Relaxed structures: amorphous Co77Ta12B11

A learned potential made each cell by melting and quenching, and DFT then relaxed it at 0 K.

A cell of the glass, with its volume free (11 B, 77 Co and 12 Ta atoms), relaxed in r2SCAN:
100
Lattice="10.3328 0 0 0 10.3328 0 0 0 10.3328" pbc="T T T"
Co 4.111 4.99 0.073
Co 4.904 2.617 0.172
Co 1.933 9.492 0.303
Co 9.089 1.679 0.467
Co 7.649 7.251 0.717
Co 8.222 9.816 0.741
Co 1.991 5.435 0.778
B 6.842 5.29 0.885
Co 2.216 1.415 1.193
Co 0.472 3.312 1.181
Ta 9.676 5.997 1.283
Co 8.16 3.819 1.373
Ta 3.415 7.73 1.385
Co 10.097 8.678 1.408
Co 6.007 8.974 1.468
Co 4.274 0.323 1.596
Ta 6.879 1.58 1.737
Co 3.106 3.398 1.681
Co 5.417 6.455 1.759
Co 0.19 0.691 1.9
Co 5.618 4.019 2
B 3.742 5.336 2.228
Co 1.308 7.187 2.523
Co 1.972 9.713 2.641
Co 7.983 8.135 2.746
B 1.249 2.328 2.891
B 9.118 4.612 3.044
Co 7.327 5.652 2.966
Co 8.615 0.102 3.073
B 7.556 3.595 3.17
Ta 1.314 4.79 3.207
Co 5.103 1.954 3.376
Co 9.629 2.747 3.392
B 5.234 5.444 3.525
Co 2.916 1.422 3.558
Co 4.085 9.268 3.577
Co 5.857 7.693 3.748
Co 6.364 10.142 3.687
Co 3.7 3.992 3.826
Co 3.617 6.627 3.892
Co 9.45 6.409 3.966
B 2.383 8.233 3.997
Ta 10.311 8.794 4.006
Co 7.549 1.952 4.243
Co 0.397 0.911 4.356
Co 5.971 3.808 4.453
B 4.483 0.558 4.795
Co 1.664 2.888 4.993
Co 1.275 6.847 4.987
Co 7.842 8.318 5.02
Ta 8.281 4.303 5.288
Co 6.348 6.056 5.34
Ta 2.305 10.194 5.512
Co 0.366 4.825 5.586
Co 5.42 9.235 5.64
Ta 8.479 0.327 5.758
Co 5.983 1.476 5.775
Co 3.847 2.463 5.755
B 4.87 7.3 5.818
Ta 3.097 5.084 5.951
Co 9.987 2.505 6.124
Co 3.022 7.769 6.203
Co 9.041 6.744 6.277
Co 0.456 8.695 6.444
Co 5.73 3.896 6.685
Co 4.174 0.419 7.02
Co 6.691 7.687 7.095
Co 7.788 2.476 7.165
Co 0.161 0.429 7.357
Co 2.029 1.77 7.414
Co 4.768 6.029 7.445
Co 8.689 8.835 7.436
Co 1.435 3.989 7.472
Co 7.236 5.487 7.507
Co 6.57 10.225 7.493
Co 9.364 4.656 7.606
Ta 1.012 6.629 7.644
Co 4.619 8.596 7.839
Co 5.655 2.022 8.135
Co 3.795 3.541 8.149
Co 2.158 9.32 8.197
Co 9.986 2.604 8.537
Co 8.492 0.626 8.751
B 2.608 5.131 8.758
Co 9.073 7 8.881
Co 5.884 4.298 9.042
Co 3.144 7.053 9.071
Ta 3.5 0.955 9.334
Co 7.182 8.824 9.277
Co 10.068 9.172 9.317
Co 0.397 4.945 9.505
Co 0.804 0.974 9.632
Co 7.459 2.715 9.569
Ta 5.727 6.836 9.603
Co 8.053 5.146 9.668
Co 2.119 3.177 9.759
Co 6.16 0.523 9.922
Co 4.461 9.127 9.988
B 9.312 3.694 10.119
Co 1.029 7.36 10.185

A cell of the glass, with its volume free (11 B, 77 Co and 12 Ta atoms), relaxed in r2SCAN:
100
Lattice="10.3314 0 0 0 10.3314 0 0 0 10.3314" pbc="T T T"
B 3.857 1.304 0.027
Co 6.034 1.272 0.005
Co 8.106 3.299 0.003
Co 8.461 0.639 0.134
Co 5.492 7.337 0.168
Co 2.961 7.441 0.249
B 9.754 4.622 0.281
Co 6.841 9.33 0.343
Co 4.374 9.565 0.376
Co 4.351 3.111 0.878
Co 0.703 8.486 1.012
Co 5.97 5.242 1.152
Co 2.217 2.009 1.267
Co 3.136 4.911 1.401
Co 9.716 6.568 1.609
Co 7.421 7.294 1.579
Co 0.405 0.363 1.699
Co 6.608 2.652 1.836
Co 8.83 9.269 1.838
Co 0.745 4.24 1.913
Co 9.061 2.087 2.031
Co 1.666 6.657 2.086
Ta 4.563 0.974 2.237
Ta 8.293 4.595 2.204
Co 5.607 8.696 2.294
Co 4.208 6.798 2.357
Ta 2.718 9.105 2.394
Co 7.019 0.424 2.743
Co 3.125 3.046 3.117
Co 1.213 1.731 3.318
Ta 5.385 4.244 3.306
B 8.639 6.782 3.332
Co 10.28 8.282 3.483
Co 2.556 5.137 3.642
Co 6.576 6.573 3.593
Co 7.709 2.551 3.943
Co 10.018 3.417 3.906
Co 0.191 5.804 3.884
Co 7.587 8.737 3.935
Ta 9.317 0.472 4.089
Co 5.492 1.857 4.257
Co 2.293 7.498 4.292
Co 3.183 1.26 4.638
Co 8.14 4.915 4.629
Co 4.404 6.301 4.649
Ta 5.057 9.518 4.583
Co 1.699 9.725 4.605
Co 1.582 3.4 5.206
B 6.201 5.404 5.232
Co 3.919 3.71 5.321
Co 8.76 7.128 5.306
B 0.408 7.199 5.453
Co 7.225 0.847 5.674
Co 0.789 1.262 5.679
Co 6.467 3.522 5.831
Co 6.261 7.381 5.917
Co 10.072 9.124 5.898
Ta 9.017 2.878 6.138
Ta 2.21 5.724 6.059
Co 10.1 5.163 6.213
Co 3.844 7.738 6.36
Co 7.803 9.061 6.389
Co 3.199 10.058 6.412
B 9.236 0.513 6.567
Co 5.141 1.409 6.562
Co 1.645 8.265 6.74
Co 4.955 5.375 6.845
Co 2.934 2.075 6.922
B 4.827 3.397 7.046
Ta 7.692 5.584 7.123
Co 5.468 9.322 7.087
Co 0.858 3.122 7.581
Co 9.836 7.127 7.706
Ta 1.133 0.397 7.941
Co 3.022 4.227 7.853
B 0.91 5.176 7.994
Ta 6.938 2.722 8.146
Co 9.119 1.642 8.282
Co 4.997 7.133 8.28
Co 9.18 9.548 8.282
Co 7.002 0.171 8.356
Co 2.446 6.549 8.389
Co 9.424 4.365 8.541
Co 7.198 7.89 8.506
Co 3.315 8.806 8.537
Co 4.28 0.538 8.579
Co 4.684 2.901 8.916
Co 6.275 5.078 9.073
Co 1.036 8.446 9.062
B 5.516 9.138 9.115
Co 2.469 2.254 9.242
Co 4.074 5.317 9.677
Co 1.65 4.446 9.872
Co 0.403 6.344 9.857
Co 8.194 5.966 10.013
B 10.314 10.062 10.045
Co 9.004 8.143 10.088
Ta 0.152 2.307 10.201
B 6.099 3.47 10.33
Co 2.154 10.276 10.315

A cell of the glass, with its volume free (11 B, 77 Co and 12 Ta atoms), relaxed in r2SCAN:
100
Lattice="10.3598 0 0 0 10.3598 0 0 0 10.3598" pbc="T T T"
Ta 6.668 3.272 0.198
B 0.254 0.869 0.277
Co 8.981 2.196 0.269
Co 3.868 4.963 0.347
Co 0.805 9.281 0.293
Co 7.175 0.45 0.438
Co 6.493 5.939 0.441
Co 2.426 6.963 0.422
Co 3.18 9.271 0.447
Co 2.201 1.157 0.934
B 9.518 8.341 0.942
Co 7.488 8.49 1.024
Co 4.414 2.639 1.349
Co 5.335 9.287 1.261
B 0.665 5.694 1.441
Co 4.64 7.123 1.514
Co 9.178 10.321 1.483
B 5.88 1.295 1.641
Co 9.893 3.923 1.691
Co 8.917 6.45 1.696
Ta 2.132 3.62 1.851
Co 0.74 7.584 2.2
Co 0.099 1.78 2.296
Co 7.883 2.035 2.332
Co 7.647 4.573 2.3
Co 2.645 5.965 2.415
Co 1.185 10.021 2.511
Ta 5.116 4.646 2.646
Ta 3.918 0.406 2.702
Co 6.708 6.973 2.733
Co 2.921 8.363 2.794
Co 6.969 10.168 2.811
B 1.972 1.613 2.941
Co 8.937 8.519 3.027
Co 0.371 5.311 3.463
Co 5.868 2.123 3.575
Co 5.155 8.784 3.724
Co 9.104 3.248 3.898
B 10.088 7.192 3.9
Co 4.319 6.683 3.985
Ta 9.159 0.481 4.14
Co 3.541 2.519 4.084
Co 1.025 3.134 4.226
Co 8.406 6.062 4.162
Co 2.775 4.695 4.339
Co 1.906 6.778 4.547
Co 0.851 8.843 4.498
Co 7.011 4.016 4.565
Co 7.262 8.339 4.673
Ta 1.615 0.767 5.009
Co 6.552 0.178 5.078
Co 4.789 4.419 5.212
Co 6.275 6.279 5.215
Co 3.174 8.607 5.228
Co 4.235 0.287 5.338
Co 9.268 8.548 5.552
Co 10.264 6.435 5.743
Co 5.341 2.36 5.885
Co 9.053 4.421 5.912
Co 10.347 2.445 6.221
Co 5.469 8.566 6.212
Ta 7.802 2.103 6.267
Co 1.55 4.703 6.271
Ta 4.017 6.39 6.564
Co 8.128 6.676 6.715
Co 9.565 0.103 6.811
Co 6.64 4.582 6.894
Co 1.721 7.146 6.908
Co 1.712 9.503 6.922
Co 7.583 9.168 7.215
B 1.021 1.034 7.333
Ta 3.352 1.547 7.302
Co 5.732 0.387 7.367
Co 3.806 3.95 7.409
Co 10.007 8.113 7.783
Co 6.161 7.016 7.869
Co 3.921 9.28 7.941
Co 1.284 3.181 8.058
Ta 10.06 5.393 8.056
Co 5.877 2.712 8.166
Co 8.397 3.33 8.358
B 0.406 9.879 8.486
Co 7.579 1.04 8.641
Co 2.563 5.604 8.61
Co 10.063 1.512 8.738
B 7.43 5.144 8.732
Co 5.259 5.093 8.82
Co 1.989 8.228 8.905
Co 2.048 0.467 9.098
Ta 8.205 7.325 9.332
Co 6.216 9.118 9.257
Co 4.386 7.3 9.445
B 10.112 3.421 9.488
Co 8.988 9.712 9.509
B 4.537 3.287 9.574
Co 2.714 2.86 9.769
Ta 4.686 0.851 9.877
Co 0.17 6.935 10.132
Co 1.088 4.685 10.167
Co 8.828 4.888 10.247

A cell of the glass, with its volume free (11 B, 77 Co and 12 Ta atoms), relaxed in r2SCAN:
100
Lattice="10.3394 0 0 0 10.3394 0 0 0 10.3394" pbc="T T T"
Co 5.932 6.738 0.02
Co 1.664 4.366 0.127
Ta 3.834 8.134 0.202
B 9.041 9.316 0.172
Co 5.29 0.112 0.405
Co 0.388 0.293 0.367
Co 8.253 6.348 0.356
Co 3.71 5.577 0.517
Co 2.9 0.498 0.608
Co 6.255 2.495 0.765
Co 3.668 3.153 0.935
Co 1.215 6.538 0.921
Co 9.117 2.155 1.241
Ta 6.866 8.761 1.288
Co 1.347 2.404 1.361
Co 9.862 4.618 1.448
Co 6.257 4.75 1.422
Co 1.653 8.835 1.438
Co 9.537 7.84 1.81
Co 8.914 10.183 1.917
Co 4.471 1.32 2.224
B 0.133 1.038 2.365
Co 6.949 1.008 2.416
Co 5.487 6.937 2.367
Co 4.184 9.339 2.361
Co 1.863 4.747 2.503
Co 3.147 6.965 2.453
Co 4.194 4.696 2.643
Co 8.149 6.081 2.643
Co 2.039 0.555 2.754
Ta 8.025 3.461 3.114
Co 0.987 7.165 3.236
Co 0.368 2.95 3.31
B 2.462 8.783 3.338
Co 2.937 2.744 3.359
B 5.933 8.788 3.431
Co 0.209 9.49 3.453
Co 5.616 2.81 3.572
Co 10.178 5.225 3.749
Co 6.244 5.115 3.824
Co 7.861 9.48 3.913
Co 9.212 1.211 3.955
B 4.532 6.157 4.018
Co 5.407 0.24 4.147
Co 6.902 7.306 4.325
Co 9.305 7.542 4.377
Co 4.296 8.064 4.409
Co 2.59 6.076 4.64
Co 3.197 10.27 4.613
Co 4.188 4.279 4.961
Co 1.644 3.895 5.143
Co 8.228 5.504 5.074
Co 1.559 8.478 5.142
Ta 1.179 1.377 5.225
Co 4.142 2.003 5.271
Ta 7.228 1.298 5.412
Co 9.475 3.385 5.379
Co 6.678 3.74 5.732
Co 9.744 9.525 5.715
Co 6.29 9.075 5.786
Ta 0.428 6.138 6.141
B 4.378 9.035 6.145
Ta 5.547 6.221 6.22
Co 3.162 7.41 6.577
Co 9.533 1.198 6.669
Ta 8.185 7.838 6.738
Co 2.895 4.98 6.808
Co 2.652 9.829 6.83
Co 5.046 0.599 6.89
Co 4.812 3.559 7.233
Co 2.904 2.069 7.258
Co 8.761 5.099 7.293
Co 0.761 8.323 7.349
Co 8.292 2.873 7.355
Co 7.484 0.053 7.679
Ta 0.614 3.572 7.732
B 6.734 4.34 7.712
Co 1.058 0.683 7.909
Ta 5.583 8.543 8.235
B 3.219 8.278 8.33
Co 6.485 2.293 8.383
Co 6.902 6.176 8.393
Co 4.36 6.251 8.502
Co 9.556 9.747 8.523
B 8.861 6.603 8.675
Ta 1.879 6.406 8.778
Co 3.692 10.311 8.843
B 5.794 0.491 8.855
Co 3.208 4.048 8.889
Co 9.506 1.758 9.068
Co 7.822 8.286 9.283
Co 1.671 9.204 9.336
Co 4.406 2.079 9.355
Co 10.1 5.29 9.427
Co 1.889 2.072 9.485
Co 5.478 4.377 9.499
Ta 8.047 3.9 9.804
Co 10.176 7.765 9.782
Co 7.631 0.512 10.123
B 10.335 3.235 10.197
